Relaxed structures: P63/mmc BN(0001) on P21 Te2O5(100)

13 cells of BN(0001) on 2 of Te2O5(100), with [2-750] along [011]; the film is strained by +3.8% and +1.1% in the plane and +0.4% along its normal. The learned potential PET-MAD placed the film on the substrate, for up to three pairs of terminations. DFT then relaxed up to 6 Å on each side of the interface, with the rest of the substrate held and the rest of the film rigid, and the same atoms of each slab alone.

The interface (78 B, 78 N, 80 O and 32 Te atoms), relaxed in r2SCAN+rVV10:
268
Lattice="4.6808 7.9026 0 -4.6808 7.9026 0 0 0 53.76" pbc="T T F"
O -2.385 4.751 6.917
O 2.295 4.751 6.917
O 0.811 2.86 8.179
O 0.811 10.763 8.179
Te 1.845 4.409 8.607
Te 1.845 12.311 8.607
O -1.935 6.081 9.15
O 2.746 6.081 9.15
Te -0.061 1.364 9.213
Te -0.061 9.267 9.213
O -3.087 8.374 9.318
O 1.593 8.374 9.318
O -1.648 3.404 9.743
O -1.648 11.307 9.743
O 0.617 5 10.024
O 0.617 12.902 10.024
Te -2.396 7.048 10.739
Te 2.284 7.048 10.739
O -0.77 7.997 10.742
O 3.911 7.997 10.742
O 0.459 2.379 10.79
O 0.459 10.282 10.79
Te -0.511 3.946 11.3
Te -0.511 11.849 11.3
O -1.383 5.524 11.761
O -1.383 13.427 11.761
O -1.602 2.778 12.387
O -1.602 10.681 12.387
O 0.756 4.254 12.708
O 0.756 12.156 12.708
O -3.696 9.383 13.386
O 0.985 9.383 13.386
Te -2.845 10.977 13.825
Te 1.836 10.977 13.825
O -1.902 4.661 14.326
O -1.902 12.563 14.326
Te 0.009 7.883 14.41
Te 0.009 15.786 14.41
O -3.029 6.994 14.495
O 1.652 6.994 14.495
O -1.616 9.974 14.966
O 3.064 9.974 14.966
O 0.724 3.552 15.355
O 0.724 11.454 15.355
O -0.688 6.532 15.826
O -0.688 14.434 15.826
Te -2.331 5.642 15.912
Te 2.349 5.642 15.912
O 0.438 0.963 15.995
O 0.438 8.865 15.995
Te -0.505 2.549 16.497
Te -0.505 10.452 16.497
O -1.356 4.142 16.936
O -1.356 12.045 16.936
O -1.63 9.309 17.562
O 3.051 9.309 17.562
O 0.71 2.811 17.943
O 0.71 10.713 17.943
O -3.696 7.978 18.569
O 0.985 7.978 18.569
Te -2.845 9.571 19.008
Te 1.836 9.571 19.008
O -1.902 3.255 19.509
O -1.902 11.157 19.509
Te 0.009 6.478 19.593
Te 0.009 14.38 19.593
O -3.029 5.588 19.679
O 1.652 5.588 19.679
O -1.616 8.568 20.149
O 3.064 8.568 20.149
O 0.724 2.146 20.538
O 0.724 10.049 20.538
O -0.688 5.126 21.009
O -0.688 13.029 21.009
Te -2.331 4.237 21.095
Te 2.349 4.237 21.095
O -4.242 7.459 21.178
O 0.438 7.459 21.178
Te -0.505 1.143 21.68
Te -0.505 9.046 21.68
O -1.356 2.736 22.119
O -1.356 10.639 22.119
O -1.623 7.912 22.805
O 3.09 7.88 22.762
O 0.72 1.455 23.117
O 0.737 9.302 23.108
O -3.748 6.632 23.811
O 0.955 6.591 23.774
Te -2.884 8.216 24.222
Te 1.867 8.164 24.196
Te -0.076 5.055 24.744
O 2.745 9.796 24.681
O 1.539 4.108 24.832
O -1.894 9.763 24.752
O 1.494 12.087 24.786
Te -0.103 13.083 24.889
O 3.01 7.205 25.438
O -1.738 7.15 25.463
O 0.686 8.713 25.694
O -4.035 8.76 25.73
O -0.811 3.784 26.169
Te 2.219 10.793 26.249
O 0.341 6.024 26.343
Te -2.429 10.746 26.329
O -0.828 11.717 26.291
O 0.453 13.992 26.482
Te -0.459 7.732 26.814
Te 4.219 7.831 27.032
O 3.085 9.349 27.341
O -1.401 9.258 27.35
O 0.546 7.6 28.341
O -3.85 8.395 28.32
B 0.357 7.212 29.938
B -3.974 8.366 29.877
B 2.146 5.358 30.148
N 0.722 5.743 30.121
B -1.085 2.306 30.243
B 1.439 2.921 30.194
N 0.006 3.318 30.191
B -0.351 4.745 30.173
N -1.798 5.139 30.202
N 3.238 6.369 30.154
B -2.178 6.564 30.238
N -1.115 7.58 30.211
N 3.942 8.802 30.247
B -1.445 8.995 30.227
N -2.871 9.411 30.199
B -0.72 11.421 30.226
N -2.161 11.835 30.18
B 1.799 12.038 30.242
N 0.357 12.427 30.235
B 0 13.854 30.229
N -3.608 6.929 30.261
B 2.878 7.81 30.271
B 1.085 9.609 30.31
N -0.356 10.004 30.267
N 2.161 10.623 30.274
N 1.459 8.201 30.354
N -1.121 2.381 33.474
N 1.397 2.989 33.467
B -0.04 3.391 33.468
N -0.402 4.814 33.466
B -1.839 5.216 33.469
N 2.119 5.419 33.465
B 0.682 5.824 33.465
B 3.202 6.429 33.472
N -2.202 6.637 33.467
B -3.64 7.039 33.465
N 0.319 7.244 33.472
B -1.117 7.645 33.465
N 2.84 7.851 33.474
B 1.402 8.252 33.468
N -4.002 8.46 33.474
B 3.923 8.86 33.469
N -1.482 9.068 33.469
B -2.92 9.468 33.467
N 1.038 9.676 33.477
B -0.399 10.077 33.473
B 2.122 10.684 33.475
N -0.761 11.5 33.472
B -2.199 11.899 33.47
N 1.76 12.107 33.473
B 0.323 12.509 33.474
N -0.042 13.93 33.472
B -1.063 2.346 36.72
B 1.458 2.954 36.72
N 0.02 3.356 36.72
B -0.343 4.778 36.72
N -1.78 5.179 36.72
B 2.178 5.386 36.72
N 0.74 5.787 36.72
N 3.261 6.395 36.72
B -2.143 6.601 36.72
N -3.58 7.003 36.72
B 0.377 7.209 36.72
N -1.06 7.611 36.72
B 2.898 7.817 36.72
N 1.46 8.219 36.72
B -3.943 8.425 36.72
N 3.981 8.827 36.72
B -1.423 9.033 36.72
N -2.86 9.435 36.72
B 1.097 9.641 36.72
N -0.34 10.042 36.72
N 2.18 10.65 36.72
B -0.703 11.465 36.72
N -2.14 11.866 36.72
B 1.818 12.072 36.72
N 0.38 12.474 36.72
B 0.017 13.896 36.72
N -1.064 2.349 39.97
N 1.457 2.957 39.97
B 0.019 3.358 39.97
N -0.343 4.78 39.97
B -1.781 5.182 39.97
N 2.177 5.388 39.97
B 0.739 5.79 39.97
B 3.26 6.398 39.97
N -2.144 6.604 39.97
B -3.581 7.006 39.97
N 0.377 7.212 39.97
B -1.061 7.613 39.97
N 2.897 7.82 39.97
B 1.46 8.221 39.97
N -3.944 8.428 39.97
B 3.98 8.829 39.97
N -1.424 9.036 39.97
B -2.861 9.437 39.97
N 1.097 9.643 39.97
B -0.341 10.045 39.97
B 2.18 10.653 39.97
N -0.704 11.467 39.97
B -2.141 11.869 39.97
N 1.817 12.075 39.97
B 0.379 12.477 39.97
N 0.017 13.899 39.97
B -1.062 2.342 43.366
B 1.458 2.95 43.366
N 0.021 3.352 43.365
B -0.342 4.774 43.366
N -1.779 5.175 43.365
B 2.179 5.381 43.366
N 0.741 5.783 43.365
N 3.262 6.391 43.365
B -2.142 6.597 43.366
N -3.579 6.999 43.365
B 0.378 7.205 43.366
N -1.059 7.607 43.365
B 2.899 7.813 43.366
N 1.461 8.215 43.365
B -3.942 8.421 43.366
N 3.982 8.823 43.365
B -1.422 9.029 43.366
N -2.859 9.431 43.365
B 1.098 9.637 43.366
N -0.339 10.039 43.365
N 2.182 10.646 43.365
B -0.702 11.46 43.366
N -2.139 11.862 43.365
B 1.818 12.068 43.366
N 0.381 12.47 43.365
B 0.018 13.892 43.366
N -1.079 2.356 46.733
N 1.441 2.964 46.733
B 0.003 3.366 46.732
N -0.359 4.788 46.733
B -1.797 5.19 46.732
N 2.161 5.396 46.733
B 0.723 5.798 46.732
B 3.244 6.406 46.732
N -2.159 6.612 46.733
B -3.597 7.014 46.732
N 0.361 7.22 46.733
B -1.077 7.621 46.732
N 2.881 7.828 46.733
B 1.444 8.229 46.732
N -3.96 8.435 46.733
B 3.964 8.837 46.732
N -1.439 9.043 46.733
B -2.877 9.445 46.732
N 1.081 9.651 46.733
B -0.357 10.053 46.732
B 2.164 10.661 46.732
N -0.719 11.475 46.733
B -2.157 11.877 46.732
N 1.801 12.083 46.733
B 0.363 12.485 46.732
N 0.001 13.906 46.733

The strained slab of P63/mmc BN(0001) alone (78 B and 78 N atoms), relaxed in r2SCAN+rVV10:
156
Lattice="4.6808 7.9026 0 -4.6808 7.9026 0 0 0 30.24" pbc="T T F"
B -1.012 2.346 6.731
B 1.508 2.953 6.732
N 0.07 3.355 6.729
B -0.292 4.777 6.732
N -1.73 5.179 6.729
B 2.228 5.384 6.731
N 0.791 5.786 6.729
N 3.31 6.394 6.729
B -2.092 6.601 6.732
N -3.53 7.003 6.73
B 0.428 7.208 6.731
N -1.009 7.61 6.73
B 2.949 7.817 6.73
N 1.511 8.218 6.729
B -3.892 8.425 6.731
N 4.031 8.827 6.729
B -1.372 9.032 6.732
N -2.81 9.434 6.73
B 1.149 9.64 6.731
N -0.289 10.042 6.73
N 2.232 10.649 6.73
B -0.652 11.463 6.732
N -2.09 11.865 6.729
B 1.869 12.071 6.73
N 0.431 12.473 6.73
B 0.068 13.895 6.732
N -1.031 2.359 10.1
N 1.49 2.968 10.1
B 0.052 3.369 10.101
N -0.311 4.791 10.1
B -1.747 5.193 10.1
N 2.209 5.4 10.1
B 0.772 5.8 10.099
B 3.294 6.408 10.101
N -2.11 6.615 10.1
B -3.547 7.016 10.102
N 0.409 7.223 10.1
B -1.027 7.625 10.1
N 2.93 7.83 10.1
B 1.493 8.232 10.1
N -3.911 8.438 10.1
B 4.014 8.839 10.099
N -1.391 9.047 10.1
B -2.828 9.448 10.1
N 1.13 9.654 10.1
B -0.307 10.056 10.101
B 2.213 10.663 10.101
N -0.671 11.478 10.1
B -2.108 11.88 10.101
N 1.85 12.086 10.1
B 0.413 12.487 10.099
N 0.051 13.909 10.1
B -1.031 2.354 13.498
B 1.489 2.962 13.498
N 0.052 3.364 13.498
B -0.311 4.786 13.498
N -1.748 5.187 13.498
B 2.209 5.394 13.498
N 0.772 5.795 13.498
N 3.292 6.403 13.498
B -2.111 6.609 13.498
N -3.549 7.011 13.498
B 0.409 7.217 13.498
N -1.028 7.619 13.498
B 2.929 7.825 13.498
N 1.492 8.227 13.498
B -3.912 8.433 13.498
N 4.012 8.835 13.498
B -1.391 9.041 13.498
N -2.829 9.442 13.498
B 1.129 9.649 13.498
N -0.308 10.05 13.498
N 2.212 10.658 13.498
B -0.671 11.473 13.498
N -2.109 11.874 13.498
B 1.849 12.08 13.498
N 0.412 12.482 13.498
B 0.049 13.904 13.498
N -1.032 2.357 16.748
N 1.488 2.965 16.748
B 0.051 3.366 16.748
N -0.312 4.788 16.748
B -1.75 5.19 16.748
N 2.208 5.396 16.748
B 0.771 5.798 16.748
B 3.291 6.406 16.748
N -2.112 6.612 16.748
B -3.55 7.013 16.748
N 0.408 7.22 16.748
B -1.029 7.621 16.748
N 2.929 7.828 16.748
B 1.491 8.229 16.748
N -3.913 8.436 16.748
B 4.011 8.837 16.748
N -1.392 9.043 16.748
B -2.83 9.445 16.748
N 1.128 9.651 16.748
B -0.309 10.053 16.748
B 2.211 10.661 16.748
N -0.672 11.475 16.748
B -2.11 11.877 16.748
N 1.849 12.083 16.748
B 0.411 12.485 16.748
N 0.048 13.907 16.748
B -1.03 2.35 20.144
B 1.49 2.958 20.144
N 0.053 3.36 20.143
B -0.31 4.781 20.144
N -1.747 5.183 20.143
B 2.21 5.389 20.144
N 0.773 5.791 20.143
N 3.293 6.399 20.143
B -2.111 6.605 20.144
N -3.548 7.007 20.143
B 0.41 7.213 20.144
N -1.027 7.615 20.143
B 2.93 7.821 20.144
N 1.493 8.223 20.143
B -3.911 8.429 20.144
N 4.013 8.831 20.143
B -1.39 9.037 20.144
N -2.828 9.439 20.143
B 1.13 9.645 20.144
N -0.307 10.046 20.143
N 2.213 10.654 20.143
B -0.67 11.468 20.144
N -2.107 11.87 20.143
B 1.85 12.076 20.144
N 0.413 12.478 20.143
B 0.05 13.9 20.144
N -1.048 2.364 23.511
N 1.473 2.972 23.511
B 0.035 3.374 23.51
N -0.328 4.796 23.511
B -1.765 5.198 23.51
N 2.193 5.404 23.511
B 0.755 5.806 23.51
B 3.275 6.414 23.51
N -2.128 6.62 23.511
B -3.566 7.021 23.51
N 0.393 7.228 23.511
B -1.045 7.629 23.51
N 2.913 7.835 23.511
B 1.475 8.237 23.51
N -3.928 8.443 23.511
B 3.995 8.845 23.51
N -1.408 9.051 23.511
B -2.846 9.453 23.51
N 1.113 9.659 23.511
B -0.325 10.061 23.51
B 2.195 10.669 23.51
N -0.688 11.483 23.511
B -2.126 11.885 23.51
N 1.833 12.091 23.511
B 0.395 12.492 23.51
N 0.033 13.914 23.511

The interface (78 B, 78 N, 80 O and 32 Te atoms), relaxed in r2SCAN+rVV10:
268
Lattice="4.6808 7.9026 0 -4.6808 7.9026 0 0 0 53.76" pbc="T T F"
O -2.977 5.208 6.825
O 1.704 5.208 6.825
O 0.927 2.917 8.017
O 0.928 10.819 8.017
Te 1.797 4.562 8.484
Te 1.797 12.464 8.484
Te 0.091 1.403 9.038
O -1.852 6.149 9.041
O 2.829 6.149 9.041
Te 0.091 9.305 9.038
O -2.901 8.504 9.205
O 1.78 8.504 9.205
O -1.591 3.527 9.507
O -1.59 11.43 9.507
O 0.649 5.089 9.945
O 0.65 12.991 9.945
O 0.486 2.457 10.619
Te -2.256 7.148 10.623
Te 2.425 7.148 10.623
O -0.583 8.008 10.579
O 4.097 8.008 10.579
O 0.486 10.359 10.619
Te -0.515 3.996 11.137
Te -0.515 11.899 11.137
O -1.377 5.565 11.649
O -1.377 13.467 11.649
O -1.627 2.798 12.178
O -1.627 10.7 12.178
O 0.733 4.26 12.571
O 0.733 12.162 12.571
O -3.696 9.383 13.211
O 0.985 9.383 13.211
Te -2.845 10.977 13.65
Te 1.836 10.977 13.65
O -1.902 4.661 14.152
Te 0.009 7.883 14.236
O -1.902 12.563 14.152
Te 0.009 15.786 14.236
O -3.029 6.994 14.321
O 1.652 6.994 14.321
O -1.616 9.974 14.792
O 3.064 9.974 14.792
O 0.724 3.552 15.181
O 0.724 11.454 15.181
Te -2.331 5.642 15.737
Te 2.349 5.642 15.737
O -0.688 6.532 15.652
O -0.688 14.434 15.652
O 0.438 0.963 15.821
O 0.438 8.865 15.821
Te -0.505 2.549 16.322
Te -0.505 10.452 16.322
O -1.356 4.142 16.761
O -1.356 12.045 16.761
O -1.63 9.309 17.388
O 3.051 9.309 17.388
O 0.71 2.811 17.768
O 0.71 10.713 17.768
O -3.696 7.978 18.395
O 0.985 7.978 18.395
Te -2.845 9.571 18.834
Te 1.836 9.571 18.834
O -1.902 3.255 19.335
O -1.902 11.157 19.335
Te 0.009 6.478 19.419
Te 0.009 14.38 19.419
O -3.029 5.588 19.504
O 1.652 5.588 19.504
O -1.616 8.568 19.975
O 3.064 8.568 19.975
O 0.724 2.146 20.364
O 0.724 10.049 20.364
O -0.688 5.126 20.835
O -0.688 13.029 20.835
Te -2.331 4.237 20.92
Te 2.349 4.237 20.92
O -4.242 7.459 21.004
O 0.438 7.459 21.004
Te -0.505 1.143 21.506
Te -0.505 9.046 21.506
O -1.356 2.736 21.945
O -1.356 10.639 21.945
O -1.65 7.878 22.514
O 3.019 7.872 22.512
O 0.673 1.384 23.009
O 0.673 9.284 23.005
O -3.712 6.5 23.462
O 0.973 6.492 23.474
Te -2.856 8.07 23.98
Te 1.816 8.066 23.984
Te 0.247 4.855 24.525
O -1.863 9.605 24.527
O 2.818 9.588 24.537
Te 0.258 12.754 24.504
O 1.975 12.028 24.648
O 1.97 4.133 24.651
O -1.612 6.976 25.019
O 3.055 6.962 25.028
O -3.895 8.444 25.631
O 0.787 8.455 25.635
O -0.348 3.428 25.901
O -0.351 11.342 25.88
O 0.537 5.887 26.098
Te 2.61 10.637 26.136
Te -2.071 10.652 26.13
O 0.561 13.784 26.07
Te -0.6 7.406 26.566
Te 4.099 7.386 26.559
O -1.27 9.099 27.12
O 3.395 9.064 27.12
O -1.328 6.524 27.931
O 3.469 6.48 27.95
B 0.004 1.44 30.394
N 1.089 2.452 30.37
B -1.792 3.266 30.402
B 0.727 3.878 30.397
N -0.711 4.276 30.4
N 1.812 4.885 30.42
B -1.073 5.702 30.428
B 3.963 6.909 30.439
B -2.874 7.52 30.435
N -4.312 7.922 30.406
B -0.357 8.124 30.445
N -1.792 8.53 30.432
B 2.168 8.732 30.431
N 0.728 9.136 30.398
N 3.249 9.747 30.403
B -2.154 9.949 30.396
B 0.367 10.559 30.388
N -1.071 10.962 30.377
N 1.45 11.569 30.389
B -1.431 12.389 30.422
B 1.084 12.995 30.439
N -2.513 6.098 30.462
B 1.448 6.31 30.466
N 0.014 6.707 30.48
N 2.528 7.317 30.485
N -0.349 13.39 30.476
N -0.024 1.461 33.653
B 1.06 2.469 33.656
N -1.822 3.284 33.653
N 0.698 3.893 33.655
B -0.74 4.296 33.658
B 1.782 4.903 33.661
N -1.104 5.718 33.659
B -2.541 6.12 33.657
N 1.417 6.325 33.663
B -0.02 6.728 33.66
N 3.936 6.934 33.661
B 2.5 7.334 33.658
N -2.907 7.542 33.658
B -4.343 7.941 33.656
N -0.385 8.15 33.659
B -1.822 8.549 33.656
N 2.136 8.756 33.659
B 0.7 9.156 33.657
B 3.22 9.764 33.654
N -2.183 9.973 33.653
N 0.339 10.579 33.654
B -1.099 10.981 33.658
B 1.421 11.59 33.657
N -1.461 12.403 33.657
N 1.058 13.011 33.658
B -0.379 13.415 33.657
B 0.003 1.428 36.913
N 1.086 2.437 36.913
B -1.797 3.251 36.913
B 0.723 3.859 36.913
N -0.715 4.261 36.913
N 1.806 4.869 36.913
B -1.077 5.683 36.913
N -2.515 6.085 36.913
B 1.443 6.291 36.913
N 0.006 6.693 36.913
B 3.963 6.899 36.913
N 2.526 7.3 36.913
B -2.878 7.507 36.913
N -4.315 7.908 36.913
B -0.357 8.115 36.913
N -1.795 8.516 36.913
B 2.163 8.723 36.913
N 0.726 9.124 36.913
N 3.246 9.732 36.913
B -2.158 9.938 36.913
B 0.363 10.546 36.913
N -1.075 10.948 36.913
N 1.446 11.556 36.913
B -1.437 12.37 36.913
B 1.083 12.978 36.913
N -0.354 13.379 36.913
N 0.002 1.43 40.163
B 1.085 2.44 40.163
N -1.798 3.254 40.163
N 0.722 3.862 40.163
B -0.715 4.263 40.163
B 1.805 4.871 40.163
N -1.078 5.686 40.163
B -2.516 6.087 40.163
N 1.442 6.294 40.163
B 0.005 6.695 40.163
N 3.963 6.902 40.163
B 2.525 7.303 40.163
N -2.878 7.509 40.163
B -4.316 7.911 40.163
N -0.358 8.117 40.163
B -1.796 8.519 40.163
N 2.162 8.725 40.163
B 0.725 9.127 40.163
B 3.245 9.735 40.163
N -2.158 9.941 40.163
N 0.362 10.549 40.163
B -1.075 10.95 40.163
B 1.445 11.558 40.163
N -1.438 12.372 40.163
N 1.082 12.98 40.163
B -0.355 13.382 40.163
B 0.004 1.424 43.559
N 1.087 2.433 43.558
B -1.797 3.247 43.559
B 0.724 3.855 43.559
N -0.713 4.257 43.558
N 1.807 4.865 43.558
B -1.076 5.679 43.559
N -2.514 6.081 43.558
B 1.444 6.287 43.559
N 0.007 6.689 43.558
B 3.964 6.895 43.559
N 2.527 7.296 43.558
B -2.877 7.503 43.559
N -4.314 7.904 43.558
B -0.356 8.111 43.559
N -1.794 8.512 43.558
B 2.164 8.718 43.559
N 0.727 9.12 43.558
N 3.247 9.728 43.558
B -2.157 9.934 43.559
B 0.364 10.542 43.559
N -1.073 10.944 43.558
N 1.447 11.552 43.558
B -1.437 12.366 43.559
B 1.084 12.974 43.559
N -0.353 13.376 43.558
N -0.014 1.438 46.926
B 1.069 2.448 46.925
N -1.814 3.262 46.926
N 0.707 3.87 46.926
B -0.731 4.271 46.925
B 1.789 4.879 46.925
N -1.094 5.693 46.926
B -2.532 6.095 46.925
N 1.427 6.301 46.926
B -0.011 6.703 46.925
N 3.947 6.909 46.926
B 2.509 7.311 46.925
N -2.894 7.517 46.926
B -4.332 7.919 46.925
N -0.374 8.125 46.926
B -1.811 8.527 46.925
N 2.147 8.733 46.926
B 0.709 9.135 46.925
B 3.229 9.743 46.925
N -2.174 9.949 46.926
N 0.347 10.557 46.926
B -1.091 10.958 46.925
B 1.429 11.566 46.925
N -1.454 12.38 46.926
N 1.067 12.988 46.926
B -0.371 13.39 46.925
